Relaxed structures from a DFT study of a Si dangling bond (backed by two Si and one O) near the interface of SiO2 on Si0.75Ge0.25(001) strained to Si

They can include metastable forms and reference structures, such as a clean host or a free molecule. Learned potentials proposed many of the starting structures, and made any amorphous part.

A reaction's end (FGe20H6O69Si113, net moment 1 μB), relaxed in r2SCAN:
209
Lattice="10.8886 0 0 0 10.8886 0 0.5327 0.1803 30.2467" pbc="T T T"
O 2.798 8.188 0.14
O 8.289 2.692 0.254
Si 1.649 7.076 0.579
Si 3.935 9.289 0.619
Si 4.445 4.088 0.677
Si 7.488 7.388 0.749
Si 1.375 1.247 0.79
Si 7.218 1.548 0.764
Si 9.397 3.796 0.77
Si 9.189 9.126 0.761
Si 2.862 5.434 1.855
Si 5.603 8.2 1.928
Si 8.327 5.525 1.973
Si 0.12 8.19 1.978
Si 2.87 10.873 2.027
Si 0.06 2.657 2.112
Si 5.709 2.757 2.101
Si 8.294 10.851 2.09
Si 1.528 4.085 3.303
Si 4.228 6.79 3.274
Si 4.231 1.399 3.356
Si 7.017 4.16 3.42
Si 9.711 6.802 3.381
Si 1.48 9.526 3.377
Si 6.862 9.55 3.405
Si 9.633 1.304 3.477
Si 2.878 2.763 4.714
Si 2.895 8.167 4.681
Si 8.305 8.186 4.71
Si 8.341 2.766 4.78
Ge 0.159 5.408 4.759
Ge 5.548 5.456 4.758
Ge 0.129 10.841 4.824
Ge 5.529 10.904 4.804
Ge 1.553 6.826 6.139
Ge 1.527 1.397 6.154
Ge 6.956 1.412 6.174
Si 4.201 4.08 6.158
Si 9.684 4.062 6.187
Ge 6.96 6.844 6.157
Si 4.171 9.502 6.159
Si 9.621 9.488 6.18
Si 5.564 2.759 7.545
Si 8.32 5.432 7.526
Si 5.559 8.194 7.541
Si 11.017 8.16 7.523
Si 2.855 10.878 7.537
Si 8.308 10.887 7.549
Si 0.141 2.726 7.567
Si 2.882 5.441 7.551
Si 4.199 1.386 8.872
Si 9.65 1.371 8.923
Si 1.526 4.068 8.904
Si 6.961 4.085 8.901
Si 4.216 6.83 8.918
Si 9.666 6.798 8.881
Si 1.487 9.516 8.889
Si 6.929 9.539 8.901
Si 8.307 8.164 10.223
Si 2.896 2.739 10.277
Si 8.308 2.747 10.296
Ge 5.584 5.438 10.296
Ge 11.014 5.408 10.274
Si 2.858 8.201 10.279
Ge 5.534 10.913 10.273
Ge 11.006 10.86 10.3
Ge 1.544 1.371 11.683
Ge 6.898 1.419 11.707
Si 4.228 4.07 11.7
Si 9.665 4.067 11.706
Ge 1.521 6.794 11.679
Ge 6.987 6.833 11.7
Si 9.605 9.474 11.65
Si 4.173 9.569 11.685
Si 11.048 2.72 13.049
Si 10.942 8.104 13.013
Si 5.564 8.236 12.999
Si 8.23 10.825 12.989
Si 2.918 5.433 13.073
Si 8.342 5.432 13.101
Si 2.866 10.905 13.139
Si 5.543 2.784 13.168
Si 9.613 1.291 14.251
Si 1.425 9.432 14.319
Si 1.561 4.057 14.413
Si 4.274 6.887 14.375
Si 6.885 9.53 14.431
Si 6.983 4.137 14.508
Si 9.651 6.802 14.505
Si 4.189 1.421 14.566
Si 10.9 10.753 15.589
Si 8.381 2.652 15.703
Si 2.811 8.16 15.702
Ge 11.095 5.412 15.821
Ge 5.772 5.74 15.848
Si 8.271 8.22 15.809
Ge 5.585 10.919 15.907
Si 3.028 2.972 15.953
O 1.074 0.892 16.302
Si 10.08 3.619 16.986
Si 4.212 4.601 17.09
Si 1.82 6.576 17.122
Si 3.956 9.62 17.094
Si 9.421 9.758 17.097
Si 7.304 1.164 17.152
Si 0.81 2.006 17.449
O 2.319 2.623 17.453
Ge 6.93 7.19 17.504
O 3.031 5.607 17.653
O 8.372 10.907 17.654
H 3.023 10.548 17.791
H 9.647 3.986 18.346
O 5.019 3.982 18.361
O 1.11 7.221 18.436
O 9.998 8.972 18.419
O 6.808 2.017 18.452
Si 5.327 8.574 18.619
O 11.194 1.209 18.765
Si 6.325 3.412 19.114
O 7.55 4.484 19.15
O 9.594 6.419 19.175
Si 10.635 7.675 19.166
Si 8.01 6.039 19.37
O 5.922 9.864 19.468
O 4.727 7.545 19.759
Si 10.92 1.237 20.355
O 5.861 3.113 20.617
O 9.332 1.182 20.729
O 11.04 8.133 20.661
O 0.677 2.605 20.891
O 7.744 6.363 20.952
Si 5.635 10.413 20.972
O 0.703 10.775 20.965
O 4.653 0.801 21.05
O 3.268 2.987 21.23
Si 4.545 7.671 21.37
Si 4.724 2.363 21.478
O 1.59 4.964 21.636
Si 10.936 9.438 21.61
O 7.04 10.889 21.585
O 3.025 7.269 21.74
Si 1.79 3.346 21.789
O 4.926 9.197 21.789
Si 8.596 0.253 21.851
O 9.356 9.713 21.867
O 5.504 6.657 22.174
Si 7.016 6.14 22.389
Si 2.318 6.07 22.566
O 7.022 4.582 22.855
O 5.209 2.58 23.01
O 0.792 9.161 23.006
O 8.738 0.962 23.288
O 1.537 2.806 23.288
O 3.456 5.25 23.375
O 7.683 7.033 23.565
O 1.305 6.679 23.659
Si 6.228 3.546 23.828
H 2.028 3.171 24.031
Si 0.651 8.06 24.177
O 10 7.773 24.484
Si 8.075 1.221 24.731
O 7.22 2.593 24.669
O 5.388 4.431 24.893
Si 3.931 5.118 24.904
Si 8.551 7.262 24.912
O 7.14 10.832 25.141
O 1.367 8.603 25.499
O 2.829 4.124 25.568
O 4 6.571 25.595
O 8.651 5.844 25.7
O 9.294 1.438 25.769
O 7.937 8.409 25.888
O 5.414 8.824 25.956
H 2.84 10.598 26.025
Si 6.847 9.581 26.144
O 0.754 2.68 26.352
Si 2.139 9.46 26.627
Si 4.51 7.669 26.673
Si 1.985 3.607 26.846
Si 10.142 2.278 26.852
O 9.364 3.674 27.154
Si 8.923 5.241 27.18
O 3.225 8.435 27.3
O 1.45 4.91 27.618
O 6.884 10.215 27.643
O 5.196 4.16 27.684
O 1.061 10.023 27.698
O 2.984 2.707 27.756
O 5.355 6.843 27.795
O 5.267 1.441 27.938
O 10.085 6.161 27.873
O 7.545 5.346 28.014
O 10.334 1.265 28.115
Si 4.504 2.823 28.306
Si 5.975 5.441 28.335
Si 6.091 0.259 28.704
Si 11.372 5.604 28.714
Si 11.07 10.856 28.762
O 1.312 6.753 29.508
O 10.009 9.85 29.465
O 5.061 10.203 29.527
H 7.74 7.316 29.563
O 7.143 0.979 29.693
O 10.69 4.514 29.693
O 1.159 0.474 29.949
O 4.519 3.021 29.919
O 5.772 5.342 29.947
F 2.326 4.305 29.996
H 2.257 3.358 30.208

A reaction's end (FGe20H6O69Si113, net moment 1 μB), relaxed in r2SCAN:
209
Lattice="10.8886 0 0 0 10.8886 0 0.5327 0.1803 30.2467" pbc="T T T"
O 2.852 8.212 0.167
O 8.377 2.732 0.288
Si 1.144 0.903 0.467
Si 4.385 4.106 0.617
Si 1.681 7.126 0.591
Si 3.953 9.351 0.638
Si 7.284 1.59 0.769
Si 7.485 7.447 0.755
Si 9.215 9.163 0.771
Si 9.448 3.843 0.876
H 10.648 0.725 0.987
Si 2.835 5.448 1.844
Si 2.783 0.077 1.946
Si 5.687 2.791 2.037
Si 8.304 5.578 1.989
Si 0.124 8.213 1.991
Si 5.607 8.254 1.958
Si 8.32 10.892 2.117
Si 10.898 2.806 2.362
Si 4.187 1.454 3.297
Si 4.221 6.816 3.258
Si 1.542 4.184 3.389
Si 6.984 4.185 3.4
Si 9.697 6.844 3.397
Si 1.474 9.585 3.356
Si 6.868 9.602 3.425
Si 9.612 1.331 3.563
Si 2.888 2.807 4.731
Si 2.886 8.213 4.661
Si 8.303 8.234 4.729
Ge 5.489 0.073 4.774
Si 8.298 2.809 4.802
Ge 0.142 5.491 4.813
Ge 5.532 5.483 4.754
Ge 0.131 10.857 4.855
Si 4.163 9.542 6.146
Ge 1.527 1.434 6.159
Ge 6.91 1.453 6.183
Si 4.198 4.121 6.177
Si 9.665 4.103 6.195
Ge 1.547 6.906 6.165
Ge 6.95 6.874 6.152
Si 9.613 9.521 6.209
Si 8.306 5.469 7.535
Si 5.549 8.23 7.532
Si 2.85 10.911 7.54
Si 8.283 10.928 7.548
Si 5.546 2.799 7.572
Si 11.017 2.76 7.565
Si 2.87 5.488 7.554
Si 11.007 8.209 7.56
Si 4.185 1.416 8.884
Si 9.636 1.405 8.921
Si 1.515 4.104 8.901
Si 6.954 4.121 8.914
Si 9.656 6.829 8.893
Si 4.21 6.867 8.919
Si 1.483 9.561 8.907
Si 6.919 9.569 8.9
Si 8.297 8.196 10.228
Si 2.88 2.771 10.281
Si 8.302 2.778 10.301
Ge 11.004 5.433 10.278
Ge 5.574 5.472 10.301
Si 2.853 8.233 10.283
Ge 5.525 10.94 10.275
Ge 10.993 10.9 10.307
Ge 1.534 1.404 11.691
Ge 6.893 1.442 11.707
Si 4.221 4.096 11.702
Si 9.66 4.091 11.712
Ge 1.519 6.818 11.677
Ge 6.981 6.861 11.704
Si 9.599 9.503 11.653
Si 4.169 9.596 11.69
Si 10.941 8.126 13.008
Si 5.557 8.26 13.002
Si 8.222 10.848 12.991
Si 11.039 2.745 13.058
Si 2.912 5.457 13.075
Si 8.336 5.456 13.101
Si 2.859 10.93 13.139
Si 5.537 2.804 13.167
Si 9.605 1.311 14.252
Si 1.426 9.448 14.316
Si 1.558 4.078 14.415
Si 4.272 6.909 14.377
Si 6.879 9.548 14.432
Si 6.98 4.154 14.504
Si 9.653 6.821 14.498
Si 4.185 1.438 14.568
Si 10.9 10.769 15.578
Si 8.374 2.671 15.705
Si 2.812 8.18 15.706
Ge 11.091 5.431 15.819
Ge 5.771 5.754 15.841
Si 8.276 8.238 15.798
Ge 5.577 10.93 15.913
Si 3.025 2.988 15.953
O 1.083 0.914 16.27
Si 10.079 3.635 16.982
Si 7.3 1.174 17.148
Si 4.211 4.617 17.085
Si 1.821 6.59 17.117
Si 3.965 9.62 17.116
Si 9.423 9.774 17.089
Si 0.807 2.016 17.428
O 2.315 2.635 17.452
Ge 6.952 7.185 17.49
O 8.373 10.921 17.646
O 3.034 5.624 17.65
H 3.035 10.543 17.825
H 9.661 3.991 18.349
O 5.019 3.993 18.353
O 1.11 7.232 18.431
O 9.992 8.975 18.405
O 6.8 2.018 18.451
Si 5.368 8.563 18.614
O 11.173 1.189 18.721
Si 6.324 3.418 19.106
O 7.554 4.482 19.135
O 9.594 6.42 19.171
Si 10.63 7.679 19.151
Si 8.014 6.033 19.374
O 5.985 9.851 19.45
O 4.816 7.527 19.773
Si 10.914 1.246 20.313
O 5.859 3.127 20.608
O 11.03 8.14 20.645
O 9.332 1.221 20.709
O 0.694 2.614 20.81
Si 5.664 10.424 20.937
O 0.686 10.786 20.938
O 4.654 0.79 20.963
O 7.756 6.326 20.965
O 3.274 2.939 21.231
Si 4.735 2.332 21.449
O 1.68 4.977 21.443
Si 4.606 7.685 21.379
Si 10.903 9.454 21.576
O 7.035 10.962 21.57
Si 1.793 3.368 21.71
O 3.07 7.307 21.706
Si 8.595 0.292 21.828
O 4.973 9.217 21.777
O 9.321 9.734 21.807
O 5.554 6.698 22.233
Si 2.321 6.075 22.438
Si 7.05 6.116 22.418
O 6.997 4.557 22.875
O 5.236 2.5 22.98
O 0.725 9.177 22.986
O 1.451 2.934 23.225
O 8.76 0.975 23.275
O 3.427 5.284 23.319
O 1.168 6.62 23.415
O 7.792 6.961 23.589
Si 6.206 3.492 23.822
H 1.891 3.344 23.977
Si 0.67 7.999 24.083
O 10.07 7.769 24.613
Si 8.109 1.217 24.728
O 7.211 2.564 24.681
Si 3.909 5.152 24.847
O 5.301 4.342 24.859
Si 8.613 7.211 24.965
O 7.22 10.801 25.152
O 1.651 8.407 25.273
O 2.715 4.3 25.541
O 4.119 6.599 25.516
O 9.339 1.46 25.746
O 8.722 5.792 25.759
O 7.942 8.348 25.915
O 5.44 8.87 25.985
H 2.778 10.547 26.08
Si 6.902 9.567 26.165
O 0.775 2.739 26.351
Si 2.135 9.305 26.52
Si 4.566 7.665 26.65
Si 2.05 3.604 26.839
Si 10.2 2.239 26.862
Si 8.996 5.18 27.237
O 9.388 3.598 27.261
O 3.242 8.364 27.283
O 0.799 9.671 27.374
O 3.157 2.636 27.498
O 5.329 4.151 27.655
O 6.97 10.205 27.663
O 5.43 6.835 27.754
O 1.651 4.773 27.872
O 10.22 6.047 27.888
O 10.467 1.143 28.04
O 5.393 1.46 27.982
O 7.638 5.366 28.093
Si 4.573 2.829 28.239
Si 6.047 5.449 28.333
Si 11.174 10.649 28.554
Si 6.193 0.26 28.728
Si 0.599 5.576 28.794
O 1.64 10.992 29.396
O 1.406 6.795 29.493
O 10.114 9.853 29.488
H 7.72 7.374 29.572
O 5.153 10.223 29.559
O 7.269 0.974 29.698
O 4.373 3.121 29.826
O 10.88 4.587 29.901
O 5.756 5.368 29.934
F 1.834 2.533 30.052

A reaction's end (FGe20H6O69Si113, net moment 1 μB), relaxed in r2SCAN:
209
Lattice="10.8886 0 0 0 10.8886 0 0.5327 0.1803 30.2467" pbc="T T T"
O 2.819 8.162 0.151
O 8.283 2.69 0.261
Si 1.662 7.064 0.601
Si 3.952 9.266 0.634
Si 4.449 4.117 0.673
Si 7.246 1.526 0.795
Si 9.384 3.797 0.796
Si 7.539 7.416 0.766
Si 9.264 9.172 0.816
Si 0.955 0.777 1.08
Si 2.849 5.413 1.867
Si 5.628 8.195 1.94
Si 8.325 5.525 2.003
Si 0.151 8.175 2.026
Si 2.875 10.835 2.04
Si 0.05 2.641 2.116
Si 5.691 2.739 2.08
Si 8.325 10.865 2.151
Si 1.516 4.058 3.311
Si 4.234 6.781 3.278
Si 4.22 1.385 3.356
Si 6.995 4.15 3.425
Si 9.718 6.787 3.411
Si 1.514 9.498 3.422
Si 6.87 9.548 3.428
Si 9.631 1.342 3.532
Si 2.872 2.747 4.725
Si 2.904 8.133 4.724
Si 8.31 8.179 4.731
Si 8.309 2.766 4.819
Ge 0.164 5.388 4.78
Ge 5.535 5.441 4.769
Ge 0.132 10.834 4.833
Ge 5.524 10.9 4.816
Ge 1.526 1.382 6.17
Ge 6.939 1.402 6.204
Si 4.192 4.066 6.172
Si 9.675 4.058 6.207
Ge 1.552 6.8 6.171
Ge 6.957 6.831 6.164
Si 4.178 9.49 6.178
Si 9.626 9.483 6.195
Si 8.316 5.428 7.543
Si 11.016 8.15 7.539
Si 0.135 2.713 7.577
Si 5.551 2.749 7.568
Si 2.879 5.421 7.577
Si 5.564 8.183 7.555
Si 2.855 10.865 7.552
Si 8.307 10.877 7.564
Si 4.19 1.375 8.891
Si 9.647 1.361 8.936
Si 1.519 4.051 8.921
Si 6.957 4.077 8.914
Si 4.216 6.819 8.929
Si 9.662 6.793 8.897
Si 1.486 9.505 8.903
Si 6.931 9.528 8.915
Si 8.306 8.157 10.24
Si 2.888 2.726 10.295
Si 8.306 2.739 10.306
Ge 5.583 5.43 10.309
Ge 11.009 5.398 10.284
Si 2.858 8.191 10.289
Ge 5.532 10.903 10.283
Ge 11.004 10.85 10.312
Ge 1.538 1.36 11.7
Ge 6.895 1.411 11.715
Si 4.225 4.061 11.71
Si 9.661 4.058 11.717
Ge 1.519 6.784 11.686
Ge 6.985 6.825 11.713
Si 9.603 9.468 11.663
Si 4.171 9.56 11.695
Si 10.941 8.094 13.019
Si 5.561 8.229 13.009
Si 8.227 10.819 12.998
Si 11.042 2.712 13.062
Si 2.915 5.424 13.081
Si 8.34 5.424 13.111
Si 5.542 2.776 13.175
Si 2.864 10.895 13.15
Si 9.606 1.285 14.262
Si 1.421 9.422 14.325
Si 1.558 4.051 14.422
Si 4.27 6.88 14.381
Si 6.882 9.524 14.437
Si 6.98 4.129 14.517
Si 9.651 6.794 14.511
Si 4.188 1.415 14.571
Si 10.9 10.747 15.591
Si 8.377 2.647 15.715
Si 2.805 8.151 15.707
Ge 11.094 5.407 15.83
Si 8.276 8.218 15.81
Ge 5.77 5.735 15.85
Ge 5.583 10.914 15.913
Si 3.029 2.967 15.956
O 1.08 0.89 16.29
Si 10.08 3.614 16.993
Si 4.21 4.597 17.092
Si 1.818 6.57 17.133
Si 3.951 9.613 17.091
Si 9.422 9.755 17.103
Si 7.301 1.156 17.162
Si 0.813 2 17.442
O 2.321 2.615 17.457
Ge 6.935 7.183 17.498
O 3.03 5.6 17.662
O 8.37 10.9 17.662
H 3.022 10.537 17.8
O 5.018 3.973 18.36
H 9.659 3.974 18.359
O 1.11 7.215 18.448
O 9.998 8.967 18.424
O 6.805 2.005 18.465
Si 5.331 8.568 18.603
O 11.193 1.192 18.75
Si 6.326 3.409 19.114
O 7.552 4.478 19.141
O 9.591 6.415 19.183
Si 10.633 7.67 19.173
Si 8.007 6.033 19.366
O 5.922 9.863 19.447
O 4.74 7.539 19.747
Si 10.916 1.234 20.338
O 5.86 3.126 20.619
O 9.327 1.179 20.707
O 11.032 8.133 20.669
O 0.67 2.606 20.866
O 7.73 6.351 20.948
Si 5.629 10.418 20.946
O 4.651 0.809 21.018
O 0.701 10.778 20.958
O 3.259 2.986 21.214
Si 4.541 7.682 21.353
Si 4.716 2.366 21.463
O 1.588 4.971 21.591
Si 10.934 9.445 21.61
O 7.035 10.883 21.562
O 3.015 7.283 21.706
Si 8.587 0.259 21.832
Si 1.779 3.354 21.761
O 4.91 9.21 21.765
O 9.357 9.725 21.875
O 5.497 6.682 22.177
Si 7.002 6.146 22.387
Si 2.309 6.079 22.523
O 6.989 4.592 22.867
O 5.192 2.57 23
O 0.8 9.174 23.002
O 8.706 0.99 23.258
O 1.517 2.834 23.266
O 3.455 5.27 23.335
O 1.29 6.675 23.616
O 7.686 7.039 23.553
Si 6.196 3.543 23.826
H 1.972 3.238 24.012
Si 0.659 8.057 24.158
O 10.008 7.783 24.469
Si 8.068 1.239 24.712
O 7.189 2.597 24.674
O 5.336 4.409 24.892
Si 3.907 5.151 24.871
Si 8.56 7.267 24.895
O 7.16 10.841 25.152
O 2.753 4.226 25.539
O 1.399 8.568 25.479
O 4.027 6.603 25.556
O 9.312 1.48 25.711
O 8.661 5.846 25.678
O 7.953 8.409 25.88
O 5.435 8.838 25.967
H 2.869 10.572 25.981
Si 6.873 9.585 26.147
O 0.765 2.7 26.35
Si 2.159 9.447 26.598
Si 4.531 7.674 26.664
Si 10.145 2.292 26.823
Si 2.009 3.607 26.833
O 9.369 3.684 27.142
Si 8.97 5.26 27.156
O 3.242 8.43 27.294
O 3.098 2.679 27.595
O 1.066 10.026 27.641
O 5.332 4.133 27.676
O 6.924 10.2 27.655
O 1.545 4.831 27.76
O 10.187 6.155 27.781
O 5.369 6.823 27.777
O 5.347 1.443 28.012
O 7.619 5.417 28.03
O 10.303 1.251 28.059
Si 4.562 2.826 28.245
Si 6.043 5.453 28.329
Si 6.141 0.219 28.742
Si 0.505 5.597 28.732
Si 11.155 10.923 28.719
O 1.348 6.731 29.526
O 5.088 10.169 29.537
H 7.779 7.338 29.582
O 10.172 9.942 29.558
O 1.364 0.719 29.706
O 7.199 0.904 29.742
O 10.606 4.611 29.725
O 4.337 3.136 29.854
O 5.812 5.33 29.938
H 2.889 3.333 30.022
F 1.989 3.654 30.159

A reaction's end (FGe20H6O69Si113, net moment 1 μB), relaxed in r2SCAN:
209
Lattice="10.8886 0 0 0 10.8886 0 0.5327 0.1803 30.2467" pbc="T T T"
O 2.803 8.246 0.122
O 8.324 2.715 0.251
H 1.792 4.458 0.534
Si 1.644 7.151 0.545
Si 4.466 4.058 0.587
Si 3.944 9.344 0.599
Si 1.199 1.255 0.735
Si 9.132 9.089 0.746
Si 7.26 1.56 0.766
Si 9.413 3.815 0.829
Si 7.439 7.374 0.764
Si 2.632 5.217 1.578
Si 2.837 0.067 1.937
Si 5.563 8.207 1.926
Si 8.299 5.532 1.99
Si 0.092 8.209 1.964
Si 5.704 2.759 2.068
Si 8.287 10.837 2.091
Si 10.897 2.633 2.187
Si 4.211 1.413 3.323
Si 1.491 4.061 3.333
Si 4.197 6.798 3.255
Si 1.466 9.578 3.319
Si 6.989 4.157 3.414
Si 9.701 6.809 3.376
Si 6.839 9.549 3.402
Si 9.587 1.28 3.514
Si 2.858 8.187 4.637
Si 2.874 2.764 4.716
Ge 5.508 5.453 4.736
Si 8.29 8.191 4.703
Si 8.3 2.76 4.789
Ge 0.14 5.417 4.763
Ge 0.117 10.834 4.828
Ge 5.498 10.912 4.783
Ge 1.513 1.399 6.15
Ge 1.531 6.848 6.124
Ge 6.937 6.845 6.14
Si 4.146 9.505 6.137
Ge 6.917 1.411 6.177
Si 4.181 4.085 6.161
Si 9.66 4.062 6.18
Si 9.604 9.485 6.181
Si 8.296 5.431 7.518
Si 2.858 5.456 7.539
Si 5.534 8.197 7.522
Si 10.995 8.161 7.526
Si 2.837 10.877 7.532
Si 8.285 10.889 7.542
Si 11.01 2.729 7.558
Si 5.539 2.762 7.551
Si 4.176 1.386 8.872
Si 9.631 1.372 8.915
Si 1.506 4.076 8.893
Si 6.943 4.086 8.9
Si 4.198 6.834 8.909
Si 9.643 6.796 8.877
Si 1.469 9.518 8.887
Si 6.908 9.538 8.891
Si 8.287 8.165 10.219
Si 2.874 2.744 10.272
Si 8.293 2.748 10.292
Ge 5.566 5.441 10.29
Ge 10.993 5.407 10.271
Si 2.842 8.203 10.274
Ge 5.517 10.913 10.268
Ge 10.987 10.863 10.296
Si 9.588 9.474 11.646
Ge 1.525 1.375 11.681
Ge 6.884 1.417 11.703
Si 4.212 4.071 11.695
Si 9.648 4.065 11.705
Ge 1.506 6.794 11.673
Ge 6.97 6.833 11.697
Si 4.158 9.569 11.683
Si 10.93 8.105 13.008
Si 5.549 8.238 12.998
Si 8.217 10.825 12.989
Si 11.03 2.72 13.051
Si 2.903 5.434 13.07
Si 8.327 5.432 13.098
Si 2.85 10.906 13.135
Si 5.53 2.783 13.163
Si 9.598 1.289 14.256
Si 1.412 9.432 14.317
Si 1.547 4.058 14.41
Si 4.261 6.888 14.374
Si 6.873 9.527 14.43
Si 6.97 4.134 14.507
Si 9.641 6.8 14.5
Si 4.177 1.42 14.561
Si 10.889 10.751 15.591
Si 8.366 2.652 15.709
Si 2.799 8.161 15.704
Ge 11.084 5.411 15.821
Ge 5.762 5.74 15.844
Si 8.267 8.219 15.805
Si 3.018 2.974 15.945
Ge 5.572 10.918 15.906
O 1.067 0.886 16.303
Si 10.073 3.615 16.988
Si 4.2 4.602 17.083
Si 1.807 6.577 17.125
Si 3.953 9.613 17.098
Si 9.412 9.755 17.102
Si 7.29 1.16 17.158
O 2.313 2.624 17.447
Si 0.807 2.003 17.45
Ge 6.936 7.177 17.499
O 3.02 5.606 17.652
O 8.362 10.904 17.654
H 3.024 10.538 17.806
O 5.007 3.974 18.349
H 9.648 3.983 18.35
O 1.099 7.219 18.442
O 9.986 8.968 18.425
O 6.788 2.003 18.462
Si 5.343 8.566 18.609
O 11.205 1.208 18.772
Si 6.309 3.407 19.111
O 7.542 4.47 19.132
O 9.586 6.418 19.19
Si 10.626 7.674 19.176
Si 8.006 6.021 19.377
O 5.95 9.854 19.453
O 4.758 7.535 19.754
Si 10.926 1.237 20.362
O 5.838 3.134 20.616
O 9.336 1.181 20.724
O 11.035 8.137 20.671
O 0.678 2.605 20.902
Si 5.648 10.416 20.949
O 4.657 0.799 20.995
O 7.742 6.306 20.966
O 0.705 10.776 20.979
O 3.259 2.97 21.272
Si 4.564 7.677 21.362
Si 4.721 2.346 21.474
O 1.591 4.976 21.629
Si 10.936 9.44 21.626
O 7.043 10.9 21.579
O 3.038 7.278 21.712
Si 1.778 3.357 21.807
O 4.934 9.206 21.77
Si 8.598 0.261 21.852
O 9.357 9.719 21.882
O 5.52 6.677 22.187
Si 7.01 6.105 22.405
Si 2.34 6.081 22.546
O 6.976 4.553 22.889
O 5.237 2.498 23.002
O 0.793 9.164 23.023
O 8.746 0.982 23.282
O 1.499 2.851 23.313
O 3.49 5.253 23.329
O 7.707 6.975 23.58
O 1.367 6.698 23.671
Si 6.206 3.486 23.85
H 1.913 3.293 24.062
Si 0.674 8.058 24.194
O 10.028 7.721 24.475
Si 8.12 1.215 24.746
O 7.222 2.564 24.705
O 5.307 4.324 24.904
Si 3.916 5.134 24.874
Si 8.589 7.198 24.918
O 7.234 10.798 25.17
O 2.694 4.298 25.545
O 4.097 6.594 25.531
O 1.351 8.613 25.535
O 8.711 5.776 25.701
O 9.367 1.442 25.753
O 7.975 8.339 25.9
O 5.464 8.849 25.969
H 2.827 10.589 26.103
Si 6.925 9.546 26.162
O 0.801 2.695 26.44
Si 4.574 7.665 26.65
Si 2.153 9.424 26.682
Si 10.191 2.235 26.891
Si 2.083 3.586 26.867
O 9.374 3.604 27.219
Si 9.013 5.19 27.183
O 3.267 8.385 27.285
O 3.252 2.646 27.45
O 5.416 4.147 27.626
O 6.998 10.147 27.673
O 10.27 6.04 27.784
O 5.434 6.83 27.755
O 1.114 9.944 27.817
O 5.461 1.421 27.877
O 1.698 4.753 27.911
O 10.368 1.179 28.12
O 7.683 5.418 28.069
Si 4.677 2.805 28.181
Si 6.092 5.455 28.319
Si 6.202 0.229 28.695
Si 0.597 5.574 28.76
Si 11.015 10.744 28.815
O 9.892 9.729 29.407
O 1.346 6.834 29.452
O 5.12 10.22 29.508
H 7.704 7.323 29.575
O 7.235 0.947 29.701
F 2.118 2.436 29.797
O 4.57 3.036 29.784
O 10.803 4.583 29.83
O 5.815 5.351 29.922
O 0.923 0.281 30.167
